Relaxed structures from a DFT study of TiCp(NMe2)3 adsorbed on bare Cu(111)

They can include metastable forms and reference structures, such as a clean host or a free molecule. Learned potentials proposed many of the starting structures, and made any amorphous part.

The free adsorbate (C11H23N3Ti), relaxed in rev-vdW-DF2:
38
C11H23N3Ti
Ti 0.27 0.204 0.074
C 2.401 0.349 1.194
C 1.576 1.374 1.731
C 1.326 2.317 0.705
C 1.979 1.87 -0.468
C 2.649 0.654 -0.164
H 2.761 -0.523 1.732
H 1.196 1.411 2.75
H 0.715 3.211 0.788
H 1.964 2.379 -1.428
H 3.229 0.051 -0.859
C -0.507 -1.735 -2.013
N 0.293 -0.55 -1.721
C 1.018 -0.169 -2.919
H -1.224 -1.536 -2.836
H -1.074 -2.055 -1.131
H 0.134 -2.577 -2.348
H 1.645 0.713 -2.755
H 0.32 0.063 -3.748
H 1.669 -0.996 -3.275
C 0.751 -2.483 1.18
N -0.176 -1.371 1.109
C -1.297 -1.565 2.003
H 1.565 -2.367 0.45
H 0.237 -3.44 0.954
H 1.204 -2.591 2.189
H -1.827 -2.515 1.778
H -2.014 -0.741 1.908
H -0.974 -1.628 3.064
C -1.834 2.024 1.272
N -1.421 1.142 0.199
C -2.451 1.077 -0.823
H -1.101 2.04 2.088
H -2.802 1.695 1.702
H -1.982 3.065 0.916
H -2.669 2.083 -1.238
H -2.145 0.426 -1.65
H -3.404 0.691 -0.406

The free adsorbate (C11H23N3Ti), relaxed in vdW-DF2:
38
C11H23N3Ti
Ti 0.269 0.173 0.077
C 2.528 0.336 1.131
C 1.715 1.331 1.751
C 1.407 2.313 0.774
C 2.013 1.923 -0.45
C 2.712 0.702 -0.227
H 2.934 -0.537 1.615
H 1.394 1.33 2.781
H 0.804 3.194 0.924
H 1.961 2.471 -1.378
H 3.272 0.147 -0.963
C -0.42 -1.907 -2.02
N 0.232 -0.616 -1.728
C 0.816 -0.079 -2.966
H -1.212 -1.782 -2.774
H -0.866 -2.325 -1.121
H 0.301 -2.632 -2.429
H 1.287 0.886 -2.799
H 0.041 0.054 -3.736
H 1.57 -0.766 -3.383
C 0.762 -2.49 1.39
N -0.189 -1.39 1.175
C -1.416 -1.61 1.95
H 1.634 -2.386 0.744
H 0.291 -3.458 1.158
H 1.108 -2.537 2.434
H -1.886 -2.568 1.677
H -2.133 -0.813 1.764
H -1.209 -1.651 3.031
C -1.842 2 1.272
N -1.433 1.148 0.147
C -2.436 1.2 -0.926
H -1.14 1.922 2.102
H -2.833 1.702 1.645
H -1.912 3.059 0.976
H -2.571 2.228 -1.297
H -2.135 0.57 -1.76
H -3.417 0.857 -0.564
